Relaxed structures from a DFT study of these cases:
- trichloro(cyclopentadienyl)hafnium adsorbed on a full inhibitor layer of bis(dimethylamino)dimethylsilane (bound by SiMe2(NMe2)2 + H* → SiC4H12N* + C2H7N; 2.1 per nm²) on amorphous SiO2 with 4.1 OH per nm²
- the reaction O-H* + HfCpCl3 → O-Hf(C5H5)Cl2* + HCl (HfCpCl3 = trichloro(cyclopentadienyl)hafnium) at a full inhibitor layer of bis(dimethylamino)dimethylsilane (bound by SiMe2(NMe2)2 + H* → SiC4H12N* + C2H7N; 2.1 per nm²) on amorphous SiO2 with 4.1 OH per nm²
- the reaction O-H* + HfCpCl3 → O-HfCl3* + CpH (HfCpCl3 = trichloro(cyclopentadienyl)hafnium) at a full inhibitor layer of bis(dimethylamino)dimethylsilane (bound by SiMe2(NMe2)2 + H* → SiC4H12N* + C2H7N; 2.1 per nm²) on amorphous SiO2 with 4.1 OH per nm²
- the reaction O-[C4H12NSi]* + HfCpCl3 → O-Hf(C5H5)Cl2* + [C4H12NSi]Cl (HfCpCl3 = trichloro(cyclopentadienyl)hafnium) at a full inhibitor layer of bis(dimethylamino)dimethylsilane (bound by SiMe2(NMe2)2 + H* → SiC4H12N* + C2H7N; 2.1 per nm²) on amorphous SiO2 with 4.1 OH per nm²
- trichloro(cyclopentadienyl)hafnium adsorbed on a full inhibitor layer of bis(dimethylamino)dimethylsilane (bound by SiMe2(NMe2)2 + H* → SiC4H12N* + C2H7N; 2.1 per nm²), less one molecule per cell, on amorphous SiO2 with 4.1 OH per nm²
- the reaction O-H* + HfCpCl3 → O-Hf(C5H5)Cl2* + HCl (HfCpCl3 = trichloro(cyclopentadienyl)hafnium) at a full inhibitor layer of bis(dimethylamino)dimethylsilane (bound by SiMe2(NMe2)2 + H* → SiC4H12N* + C2H7N; 2.1 per nm²), less one molecule per cell, on amorphous SiO2 with 4.1 OH per nm²
- the reaction O-H* + HfCpCl3 → O-HfCl3* + CpH (HfCpCl3 = trichloro(cyclopentadienyl)hafnium) at a full inhibitor layer of bis(dimethylamino)dimethylsilane (bound by SiMe2(NMe2)2 + H* → SiC4H12N* + C2H7N; 2.1 per nm²), less one molecule per cell, on amorphous SiO2 with 4.1 OH per nm²
- the reaction O-[C4H12NSi]* + HfCpCl3 → O-Hf(C5H5)Cl2* + [C4H12NSi]Cl (HfCpCl3 = trichloro(cyclopentadienyl)hafnium) at a full inhibitor layer of bis(dimethylamino)dimethylsilane (bound by SiMe2(NMe2)2 + H* → SiC4H12N* + C2H7N; 2.1 per nm²), less one molecule per cell, on amorphous SiO2 with 4.1 OH per nm²

They can include metastable forms and reference structures, such as a clean host or a free molecule. Learned potentials proposed many of the starting structures, and made any amorphous part.

A slab (C17Cl3H50HfN3O60Si32), relaxed in r2SCAN+rVV10 with the first 34 atoms held:
166
Lattice="12.0481 0 0 -0.1842 12.0409 0 0 0 30" pbc="T T F"
H 6.495 8.504 6
H 1.397 2.37 6.221
H 5.891 4.253 6.189
H 11.44 11.547 6.236
O 0.269 11.591 6.618
O 0.771 2.226 6.933
O 8.161 3.645 7.092
H 10.633 4.226 7.212
Si 6.606 3.958 7.436
Si 6.571 8.685 7.449
Si 0.771 0.764 7.654
O 7.192 10.182 7.744
H 2.94 4.14 7.884
Si 9.444 3.98 8.027
O 5.941 2.668 8.148
O 7.549 7.546 8.092
O 5.076 8.57 8.086
O 2.237 0.405 8.21
O 6.488 5.182 8.481
O 9.145 0.083 8.704
O 11.695 0.874 8.784
O 9.067 5.368 8.81
O 3.884 10.753 8.875
O 9.703 2.679 8.951
Si 7.654 6.183 8.968
Si 7.948 10.878 9.001
Si 3.326 0.06 9.346
Si 10.2 1.178 9.301
Si 4.285 9.267 9.312
O 8.806 9.659 9.647
O 2.968 8.441 9.835
O 6.863 11.426 10.101
O 5.329 9.28 10.562
O 2.308 11.819 10.685
Si 3.005 4.293 9.333
O 3.006 5.889 9.467
O 4.472 1.162 9.661
Si 5.362 2.516 9.666
O 4.375 3.742 9.991
O 1.794 3.599 10.162
O 7.312 6.461 10.518
Si 2.849 7.023 10.575
O 6.533 2.627 10.795
O 10.347 1.101 10.904
Si 9.19 9.473 11.214
O 1.413 6.801 11.292
O 10.677 10.013 11.449
O 11.731 3.261 11.588
O 4.14 7.032 11.575
Si 1.297 3.317 11.683
O 9.014 7.965 11.739
Si 7.1 11.492 11.705
O 9.04 3.166 11.808
Si 4.986 8.392 11.914
O 7.967 0.858 12.024
Si 10.451 2.347 11.95
Si 7.602 2.429 12.001
Si 7.684 7.061 11.965
Si 2.002 0.299 12.13
O 8.153 10.342 12.109
O 1.981 1.932 12.226
O 0.306 11.849 12.328
O 6.414 7.937 12.525
O 1.692 4.584 12.65
Si 11.433 10.605 12.745
O 5.854 11.349 12.73
Si 1.155 6.126 12.75
O 4.006 9.25 12.868
O 8.018 5.912 13.027
O 0.315 9.38 13.24
O 11.681 6.162 13.312
O 2.733 11.607 13.254
O 10.731 1.783 13.432
O 7.045 2.731 13.495
H 4.839 5.779 13.524
O 1.921 7.17 13.753
O 10.343 11.191 13.81
Si 3.355 10.271 13.943
H 5.123 4.126 14.056
Si 1.132 8.498 14.326
C 4.756 5.103 14.376
H 7.869 10.206 14.355
Si 5.919 11.316 14.381
Si 10.252 0.639 14.46
H 3.69 5.015 14.602
Si 8.514 5.741 14.566
O 8.688 0.922 14.752
O 9.194 4.291 14.768
Si 7.355 1.847 14.852
Si 11.275 6.533 14.87
O 9.687 6.833 14.885
O 2.286 9.482 14.876
O 7.095 10.343 14.912
O 4.528 10.725 14.942
O 6.15 0.773 14.973
O 0.012 7.91 15.332
H 8.797 3.772 15.492
O 7.276 5.997 15.557
O 11.06 0.712 15.845
O 11.78 5.367 15.835
Si 5.671 5.764 15.839
H 5.443 8.19 15.827
H 1.541 0.853 15.982
H 10.359 9.517 16.039
O 7.465 2.77 16.158
H 4.135 3.296 16.26
C 5.012 7.39 16.437
H 3.926 7.457 16.362
H 2.597 11.696 16.381
H 6.749 3.454 16.467
H 8.965 10.442 16.599
C 1.883 0.159 16.75
C 9.994 10.16 16.839
H 1.626 3.236 16.876
H -0.021 2.657 17.022
N 0.67 11.22 17.043
N 5.681 4.486 17.064
Si 11.056 11.661 17.083
C 4.516 3.613 17.231
H 2.364 6.08 17.199
H 4.612 11 17.327
Si 0.142 5.087 17.42
C 0.713 3.329 17.468
H 5.295 7.587 17.473
H 2.018 9.689 17.537
H 2.179 0.75 17.632
H 7.228 11.501 17.579
H 1.237 7.307 17.747
H 4.81 2.715 17.785
H 3.709 4.104 17.787
H 9.042 4.391 17.786
H 9.942 9.564 17.753
C 1.514 6.259 17.865
H 9.514 6.876 17.872
C 1.133 10.187 17.949
H 0.358 9.43 18.089
H 7.047 5.585 18.24
C 5.08 11.518 18.151
C 6.463 11.783 18.286
C 6.215 4.892 18.37
H 9.706 0.93 18.496
H 0.937 2.992 18.482
H 10.252 3.296 18.471
N 10.841 5.313 18.455
H 11.07 7.401 18.537
C 10.69 0.474 18.649
C 9.817 4.291 18.56
C 10.287 6.645 18.622
H 6.582 4.015 18.912
H 1.856 6.11 18.892
H 1.405 10.576 18.944
H 11.376 1.26 18.967
H 5.449 5.385 18.982
Cl 7.477 8.766 19.138
C 4.423 12.031 19.3
C 6.849 0.398 19.524
H 9.318 4.357 19.535
H 10.418 11.794 19.466
H 3.366 11.961 19.504
H 9.827 6.749 19.612
H 7.799 0.705 19.936
Cl 3.921 8.818 20.029
C 5.585 0.559 20.147
Hf 5.84 10.158 20.058
H 5.411 1.002 21.115
Cl 6.436 10.328 22.309

A slab (C17Cl3H50HfN3O60Si32), relaxed in r2SCAN+rVV10 with the first 34 atoms held:
166
Lattice="12.0481 0 0 -0.1842 12.0409 0 0 0 30" pbc="T T F"
H 6.495 8.504 6
H 1.397 2.37 6.221
H 5.891 4.253 6.189
H 11.44 11.547 6.236
O 0.269 11.591 6.618
O 0.771 2.226 6.933
O 8.161 3.645 7.092
H 10.633 4.226 7.212
Si 6.606 3.958 7.436
Si 6.571 8.685 7.449
Si 0.771 0.764 7.654
O 7.192 10.182 7.744
H 2.94 4.14 7.884
Si 9.444 3.98 8.027
O 5.941 2.668 8.148
O 7.549 7.546 8.092
O 5.076 8.57 8.086
O 2.237 0.405 8.21
O 6.488 5.182 8.481
O 9.145 0.083 8.704
O 11.695 0.874 8.784
O 9.067 5.368 8.81
O 3.884 10.753 8.875
O 9.703 2.679 8.951
Si 7.654 6.183 8.968
Si 7.948 10.878 9.001
Si 3.326 0.06 9.346
Si 10.2 1.178 9.301
Si 4.285 9.267 9.312
O 8.806 9.659 9.647
O 2.968 8.441 9.835
O 6.863 11.426 10.101
O 5.329 9.28 10.562
O 2.308 11.819 10.685
Si 3.004 4.292 9.334
O 3.007 5.889 9.463
O 4.473 1.162 9.661
Si 5.363 2.516 9.665
O 4.375 3.741 9.991
O 1.793 3.597 10.164
O 7.31 6.461 10.517
Si 2.852 7.021 10.572
O 6.538 2.631 10.79
O 10.346 1.1 10.905
Si 9.189 9.474 11.215
O 1.416 6.796 11.289
O 10.674 10.014 11.455
O 11.733 3.252 11.598
O 4.144 7.029 11.569
Si 1.3 3.312 11.686
O 9.011 7.965 11.739
Si 7.094 11.492 11.705
O 9.044 3.159 11.819
Si 4.986 8.39 11.912
O 7.958 0.859 12.028
Si 10.454 2.337 11.961
Si 7.6 2.431 12.002
Si 7.682 7.06 11.963
Si 2.003 0.293 12.132
O 8.15 10.343 12.108
O 1.984 1.927 12.228
O 0.307 11.843 12.333
O 6.414 7.938 12.524
O 1.697 4.58 12.651
Si 1.158 6.122 12.746
O 5.845 11.344 12.724
Si 11.43 10.603 12.754
O 4.004 9.243 12.866
O 8.011 5.906 13.022
O 0.309 9.375 13.247
O 11.682 6.16 13.301
O 2.735 11.6 13.254
O 10.739 1.771 13.443
O 7.031 2.742 13.49
H 4.806 5.901 13.588
O 1.92 7.166 13.751
O 10.342 11.189 13.821
Si 3.358 10.266 13.944
H 5.08 4.236 14.085
Si 1.131 8.492 14.329
H 7.859 10.191 14.292
C 4.726 5.212 14.428
Si 5.922 11.307 14.378
Si 10.245 0.634 14.475
Si 8.509 5.749 14.562
O 8.682 0.938 14.746
H 3.663 5.128 14.667
Si 7.343 1.852 14.842
O 9.166 4.292 14.783
Si 11.272 6.528 14.858
O 9.687 6.838 14.862
O 2.29 9.471 14.873
O 7.112 10.343 14.882
O 4.533 10.716 14.94
O 6.142 0.772 14.955
O 0.013 7.897 15.335
H 8.765 3.782 15.511
O 7.281 6.04 15.556
O 11.752 5.349 15.819
H 5.177 8.212 15.83
O 11.031 0.692 15.875
Si 5.688 5.817 15.884
H 1.563 0.758 15.965
H 10.224 9.513 16.084
O 7.434 2.766 16.159
H 4.124 3.353 16.271
H 2.586 11.569 16.374
H 6.722 3.467 16.467
C 5.096 7.425 16.586
C 1.878 0.05 16.732
H 8.888 10.507 16.68
H 1.587 3.224 16.756
H 4.061 7.395 16.931
C 9.909 10.175 16.892
H -0.029 2.608 17.049
H 2.244 6.189 17.033
N 0.641 11.125 16.996
N 5.704 4.503 17.069
Si 11.045 11.63 17.102
C 4.495 3.691 17.24
H 4.862 0.27 17.291
C 0.725 3.301 17.425
Si 0.121 5.045 17.396
H 5.728 7.733 17.423
H 1.909 9.523 17.471
H 2.168 0.619 17.63
H 9.328 6.62 17.734
H 7.44 0.76 17.812
H 4.731 2.81 17.843
H 3.696 4.235 17.756
C 1.487 6.234 17.821
H 9.859 9.581 17.809
H 1.15 7.269 17.883
C 1.082 10.092 17.914
C 5.319 11.715 17.921
H 9.114 4.048 18.014
H 0.27 9.39 18.118
H 7.149 5.499 18.238
H 10.867 7.352 18.195
C 6.682 11.965 18.189
H 1.046 2.979 18.418
C 6.265 4.874 18.375
N 10.819 5.264 18.431
C 10.162 6.558 18.451
H 3.946 10.118 18.65
C 4.935 10.553 18.636
C 10.834 0.432 18.716
H 9.838 0.882 18.72
H 10.455 3.238 18.837
C 9.913 4.179 18.76
H 1.962 5.971 18.77
H 6.562 3.978 18.924
H 1.428 10.502 18.877
H 11.556 1.212 18.961
H 5.536 5.425 18.983
C 7.145 10.957 19.074
C 6.069 10.077 19.337
H 9.764 6.775 19.451
H 8.139 10.893 19.492
H 10.685 11.74 19.528
H 9.433 4.365 19.727
H 6.094 9.221 19.993
Cl 3.589 1.299 20.114
Hf 5.662 0.224 20.334
Cl 7.194 1.939 20.784
Cl 5.305 11.086 22.339

A slab (C17Cl3H50HfN3O60Si32), relaxed in r2SCAN+rVV10 with the first 34 atoms held:
166
Lattice="12.0481 0 0 -0.1842 12.0409 0 0 0 30" pbc="T T F"
H 6.495 8.504 6
H 1.397 2.37 6.221
H 5.891 4.253 6.189
H 11.44 11.547 6.236
O 0.269 11.591 6.618
O 0.771 2.226 6.933
O 8.161 3.645 7.092
H 10.633 4.226 7.212
Si 6.606 3.958 7.436
Si 6.571 8.685 7.449
Si 0.771 0.764 7.654
O 7.192 10.182 7.744
H 2.94 4.14 7.884
Si 9.444 3.98 8.027
O 5.941 2.668 8.148
O 7.549 7.546 8.092
O 5.076 8.57 8.086
O 2.237 0.405 8.21
O 6.488 5.182 8.481
O 9.145 0.083 8.704
O 11.695 0.874 8.784
O 9.067 5.368 8.81
O 3.884 10.753 8.875
O 9.703 2.679 8.951
Si 7.654 6.183 8.968
Si 7.948 10.878 9.001
Si 3.326 0.06 9.346
Si 10.2 1.178 9.301
Si 4.285 9.267 9.312
O 8.806 9.659 9.647
O 2.968 8.441 9.835
O 6.863 11.426 10.101
O 5.329 9.28 10.562
O 2.308 11.819 10.685
Si 3.005 4.293 9.335
O 3.009 5.89 9.464
O 4.473 1.162 9.661
Si 5.364 2.515 9.668
O 4.376 3.742 9.991
O 1.793 3.604 10.167
O 7.304 6.465 10.515
Si 2.853 7.022 10.574
O 6.531 2.626 10.803
O 10.344 1.096 10.903
Si 9.188 9.47 11.214
O 1.417 6.803 11.29
O 10.676 10.003 11.448
O 11.726 3.254 11.587
O 4.142 7.03 11.574
Si 1.291 3.317 11.686
O 9.007 7.963 11.742
Si 7.096 11.492 11.704
O 9.04 3.157 11.818
Si 4.983 8.392 11.913
O 7.969 0.854 12.021
Si 10.451 2.336 11.956
Si 7.599 2.423 12.011
Si 7.676 7.059 11.963
Si 2 0.298 12.13
O 8.149 10.34 12.109
O 1.979 1.932 12.228
O 0.302 11.848 12.315
O 6.411 7.939 12.527
O 1.673 4.585 12.658
Si 1.142 6.13 12.745
Si 11.443 10.595 12.738
O 5.847 11.357 12.728
O 3.998 9.249 12.863
O 8.001 5.898 13.015
O 0.346 9.38 13.213
O 11.659 6.198 13.277
O 2.724 11.604 13.26
O 10.745 1.761 13.431
O 7.044 2.711 13.509
H 4.818 5.852 13.605
O 1.908 7.157 13.766
O 10.362 11.166 13.818
Si 3.352 10.269 13.944
H 5.065 4.174 14.077
Si 1.129 8.497 14.322
H 7.844 10.162 14.258
C 4.724 5.149 14.435
Si 5.922 11.303 14.381
Si 10.271 0.616 14.462
Si 8.515 5.711 14.545
O 8.706 0.897 14.741
O 9.223 4.269 14.706
H 3.659 5.077 14.667
Si 11.252 6.554 14.839
Si 7.378 1.824 14.861
O 9.662 6.831 14.868
O 2.287 9.473 14.881
O 7.104 10.308 14.859
O 4.531 10.714 14.939
O 6.174 0.75 14.995
O -0.019 7.932 15.312
H 8.88 3.761 15.462
O 7.291 5.924 15.559
O 11.08 0.697 15.846
O 11.765 5.375 15.779
H 5.32 8.136 15.795
Si 5.695 5.728 15.896
H 1.602 0.767 16.12
O 7.519 2.748 16.165
H 4.179 3.237 16.209
H 1.653 3.241 16.32
H 10.203 9.534 16.274
H 6.802 3.417 16.474
H 2.573 11.511 16.451
C 5.167 7.374 16.566
H 8.885 10.641 16.66
C 1.893 0.009 16.847
H 0.089 2.613 16.791
H 2.466 6.035 16.877
H 4.127 7.418 16.893
C 9.861 10.279 16.996
C 0.894 3.277 17.106
N 5.687 4.426 17.086
N 0.614 11.128 17.085
Si 11.041 11.706 17.14
C 4.54 3.521 17.198
Si 0.307 5.019 17.286
H 6.767 10.064 17.251
H 5.802 7.638 17.415
H 1.838 9.479 17.506
H 1.418 7.219 17.647
H 4.126 10.269 17.596
H 4.847 2.605 17.716
H 10.089 3.501 17.691
H 9.155 5.006 17.657
C 1.713 6.169 17.659
H 2.224 0.526 17.763
H 3.713 3.968 17.76
C 1 10.03 17.95
H 1.336 2.884 18.023
H 9.705 9.775 17.954
C 6.272 10.666 17.998
H 0.173 9.328 18.074
C 9.889 4.425 18.237
C 4.877 10.777 18.18
H 7.038 5.477 18.32
C 6.205 4.78 18.413
N 11.115 5.171 18.46
H 9.811 1.116 18.557
H 2.187 5.96 18.621
H 10.225 7.105 18.592
C 10.806 0.67 18.656
H 11.511 1.485 18.828
H 6.568 3.881 18.923
H 5.434 5.248 19.038
H 1.323 10.362 18.951
C 6.908 11.459 18.987
H 7.974 11.556 19.129
H 9.419 4.156 19.191
C 10.872 6.419 19.163
C 4.645 11.633 19.286
H 11.811 6.929 19.378
H 10.804 0.038 19.549
H 3.68 11.89 19.698
C 6.086 0.023 19.776
Cl 7.552 8.158 19.787
H 10.372 6.224 20.118
Cl 3.846 8.27 20.06
Hf 5.758 9.619 20.176
H 6.248 0.664 20.629
Cl 5.94 10.174 22.435

A slab (C12H45N3O60Si32), relaxed in r2SCAN+rVV10 with the first 34 atoms held:
152
Lattice="12.0481 0 0 -0.1842 12.0409 0 0 0 27.5" pbc="T T F"
H 6.495 8.504 6
H 1.397 2.37 6.221
H 5.891 4.253 6.189
H 11.44 11.547 6.235
O 0.269 11.591 6.618
O 0.771 2.226 6.933
O 8.161 3.645 7.092
H 10.633 4.226 7.212
Si 6.606 3.958 7.436
Si 6.571 8.685 7.449
Si 0.771 0.764 7.654
O 7.192 10.182 7.743
H 2.94 4.14 7.884
Si 9.444 3.98 8.027
O 5.941 2.668 8.148
O 7.549 7.546 8.092
O 5.076 8.57 8.086
O 2.237 0.405 8.21
O 6.488 5.182 8.481
O 9.145 0.083 8.704
O 11.695 0.874 8.784
O 9.067 5.368 8.81
O 3.884 10.753 8.875
O 9.703 2.679 8.951
Si 7.654 6.183 8.968
Si 7.948 10.878 9
Si 3.326 0.06 9.347
Si 10.2 1.178 9.301
Si 4.285 9.267 9.312
O 8.806 9.659 9.647
O 2.968 8.441 9.835
O 6.863 11.426 10.101
O 5.329 9.28 10.562
O 2.308 11.819 10.685
Si 3.008 4.294 9.335
O 3.019 5.891 9.464
O 4.474 1.161 9.661
Si 5.365 2.514 9.667
O 4.376 3.739 9.992
O 1.794 3.61 10.17
O 7.305 6.464 10.516
Si 2.856 7.022 10.573
O 6.536 2.626 10.798
O 10.346 1.096 10.904
Si 9.191 9.47 11.212
O 1.42 6.797 11.288
O 10.68 10.003 11.441
O 11.729 3.252 11.591
O 4.142 7.034 11.577
Si 1.295 3.316 11.687
O 9.01 7.962 11.739
Si 7.098 11.488 11.706
O 9.045 3.154 11.822
Si 4.983 8.397 11.915
O 7.969 0.852 12.021
Si 10.456 2.332 11.96
Si 7.603 2.421 12.006
Si 7.676 7.064 11.961
Si 2.002 0.298 12.13
O 8.155 10.34 12.107
O 1.983 1.932 12.226
O 0.305 11.847 12.317
O 6.412 7.944 12.526
O 1.676 4.583 12.662
Si 1.147 6.128 12.744
Si 11.445 10.593 12.732
O 5.855 11.349 12.736
O 4.001 9.254 12.867
O 7.996 5.908 13.019
O 0.344 9.375 13.208
O 11.663 6.193 13.278
O 2.728 11.609 13.26
O 10.751 1.758 13.436
O 7.046 2.713 13.503
H 4.821 5.861 13.588
O 1.913 7.158 13.762
O 10.36 11.162 13.81
Si 3.356 10.275 13.949
H 5.081 4.19 14.07
Si 1.134 8.5 14.318
H 7.861 10.175 14.314
C 4.733 5.163 14.422
Si 5.926 11.297 14.391
Si 10.275 0.608 14.463
Si 8.512 5.733 14.549
O 8.712 0.903 14.744
O 9.209 4.289 14.728
H 3.668 5.086 14.656
Si 11.257 6.56 14.835
Si 7.378 1.822 14.851
O 9.668 6.843 14.865
O 2.288 9.476 14.876
O 7.099 10.307 14.888
O 4.529 10.721 14.946
O 6.176 0.751 14.991
O -0.011 7.932 15.311
H 8.826 3.764 15.454
O 7.29 5.969 15.565
O 11.084 0.666 15.85
O 11.762 5.383 15.784
H 5.334 8.168 15.816
Si 5.692 5.76 15.883
H 1.7 0.702 16.228
O 7.511 2.756 16.151
H 4.172 3.273 16.205
H 10.134 9.537 16.194
H 1.671 3.263 16.258
H 6.792 3.427 16.451
C 5.108 7.388 16.548
H 2.624 11.421 16.627
H 0.127 2.559 16.686
H 4.036 7.418 16.745
H 8.845 10.606 16.758
C 0.904 3.238 17.038
H 2.425 6.014 17.047
C 9.85 10.239 16.98
C 1.733 11.962 16.956
N 5.693 4.45 17.07
N 0.612 11.042 17.063
Si 11.047 11.65 17.126
C 4.536 3.561 17.191
Si 0.26 4.95 17.281
H 5.633 7.656 17.467
H 1.843 9.416 17.514
H 10.132 3.278 17.611
H 9.097 4.711 17.597
H 4.831 2.647 17.717
H 3.713 4.023 17.749
C 1.618 6.115 17.778
H 1.307 7.16 17.771
H 2.165 0.406 17.915
H 1.351 2.821 17.941
H 0.131 9.169 17.879
H 9.785 9.681 17.918
C 0.94 9.901 17.899
C 9.863 4.172 18.174
H 7.056 5.493 18.293
C 6.226 4.792 18.391
N 11.028 5.002 18.426
H 9.985 6.857 18.496
C 10.856 0.583 18.67
H 9.821 0.937 18.67
H 11.505 1.453 18.786
H 2.027 5.88 18.764
H 6.6 3.892 18.889
H 1.136 10.177 18.948
H 5.459 5.247 19.03
H 9.405 3.848 19.116
C 10.667 6.235 19.099
H 11.553 6.826 19.33
H 10.802 11.991 19.551
H 10.158 6.014 20.045

A slab (C12H45N3O60Si32), relaxed in r2SCAN+rVV10 with the first 34 atoms held:
152
Lattice="12.0481 0 0 -0.1842 12.0409 0 0 0 27.5" pbc="T T F"
H 6.495 8.504 6
H 1.397 2.37 6.221
H 5.891 4.253 6.189
H 11.44 11.547 6.235
O 0.269 11.591 6.618
O 0.771 2.226 6.933
O 8.161 3.645 7.092
H 10.633 4.226 7.212
Si 6.606 3.958 7.436
Si 6.571 8.685 7.449
Si 0.771 0.764 7.654
O 7.192 10.182 7.743
H 2.94 4.14 7.884
Si 9.444 3.98 8.027
O 5.941 2.668 8.148
O 7.549 7.546 8.092
O 5.076 8.57 8.086
O 2.237 0.405 8.21
O 6.488 5.182 8.481
O 9.145 0.083 8.704
O 11.695 0.874 8.784
O 9.067 5.368 8.81
O 3.884 10.753 8.875
O 9.703 2.679 8.951
Si 7.654 6.183 8.968
Si 7.948 10.878 9
Si 3.326 0.06 9.347
Si 10.2 1.178 9.301
Si 4.285 9.267 9.312
O 8.806 9.659 9.647
O 2.968 8.441 9.835
O 6.863 11.426 10.101
O 5.329 9.28 10.562
O 2.308 11.819 10.685
Si 3.01 4.297 9.333
O 3.022 5.893 9.464
O 4.472 1.162 9.66
Si 5.364 2.514 9.666
O 4.377 3.741 9.99
O 1.798 3.616 10.17
O 7.308 6.462 10.517
Si 2.858 7.023 10.573
O 6.532 2.627 10.796
O 10.344 1.085 10.903
Si 9.181 9.47 11.217
O 1.416 6.807 11.278
O 10.672 9.999 11.454
O 11.724 3.255 11.568
O 4.136 7.036 11.585
Si 1.288 3.32 11.683
Si 7.09 11.498 11.705
O 9.048 3.158 11.775
O 9.001 7.963 11.753
Si 10.452 2.336 11.941
Si 4.979 8.399 11.919
O 7.954 0.864 12.04
Si 7.606 2.438 11.999
Si 7.67 7.058 11.966
Si 1.996 0.299 12.129
O 8.147 10.348 12.105
O 1.972 1.935 12.226
O 0.297 11.85 12.312
O 6.409 7.941 12.525
O 1.642 4.593 12.663
Si 1.129 6.143 12.731
Si 11.426 10.61 12.742
O 5.835 11.357 12.716
O 4.002 9.257 12.876
O 7.976 5.891 13.021
O 11.634 6.233 13.246
O 0.313 9.393 13.249
O 2.715 11.605 13.259
O 10.753 1.784 13.427
O 7.086 2.788 13.494
H 4.945 5.549 13.554
O 1.887 7.166 13.761
O 10.337 11.194 13.807
Si 3.36 10.283 13.957
Si 1.125 8.509 14.333
H 7.881 10.261 14.283
H 4.918 3.996 14.378
Si 5.925 11.343 14.374
Si 10.266 0.642 14.463
O 9.333 4.173 14.526
C 4.717 5.061 14.505
Si 8.552 5.602 14.507
H 3.647 5.19 14.682
O 8.715 0.957 14.761
Si 7.384 1.892 14.847
Si 11.242 6.566 14.812
O 6.188 0.803 14.94
O 9.64 6.762 14.907
O 2.291 9.475 14.884
O 7.118 10.369 14.861
O 4.533 10.759 14.94
H 10.183 4.147 14.985
H 5.825 8.138 15.073
O -0.025 7.915 15.324
O 7.346 5.548 15.566
O 11.724 5.308 15.695
O 11.097 0.697 15.836
Si 5.711 5.815 15.875
C 5.509 7.65 15.996
H 7.466 3.724 16.126
O 7.335 2.768 16.19
H 1.68 3.242 16.223
H 4.464 7.912 16.177
H 10.077 9.586 16.221
H 1.698 0.692 16.291
H 4.216 3.464 16.545
H 0.134 2.578 16.715
H 8.796 10.689 16.733
H 2.587 11.387 16.7
H 6.108 8.093 16.794
H 2.539 5.999 16.877
C 0.93 3.259 17.018
C 9.79 10.309 16.986
C 1.703 11.946 17.021
N 0.56 11.053 17.114
Si 11.01 11.701 17.135
Si 0.327 4.992 17.21
N 5.325 5.053 17.355
C 4.616 3.799 17.501
H 1.409 7.213 17.479
H 10.079 3.508 17.601
C 1.712 6.171 17.571
H 1.745 9.397 17.576
H 9.12 4.992 17.743
H 1.392 2.87 17.926
H 5.272 3.006 17.88
H 0.022 9.191 17.921
H 9.692 9.776 17.936
C 0.848 9.903 17.95
H 2.135 0.382 17.983
H 3.776 3.912 18.199
C 9.912 4.393 18.218
N 11.14 5.152 18.387
H 6.43 6.454 18.467
C 10.798 0.675 18.646
H 9.775 1.059 18.595
C 5.883 5.52 18.607
H 2.104 6.016 18.58
H 10.226 7.052 18.672
H 11.468 1.527 18.769
H 6.578 4.784 19.036
H 1.041 10.171 19.002
H 9.528 4.049 19.186
C 10.936 6.362 19.156
H 5.093 5.701 19.349
H 11.877 6.892 19.3
H 10.873 0.059 19.546
H 10.533 6.12 20.146
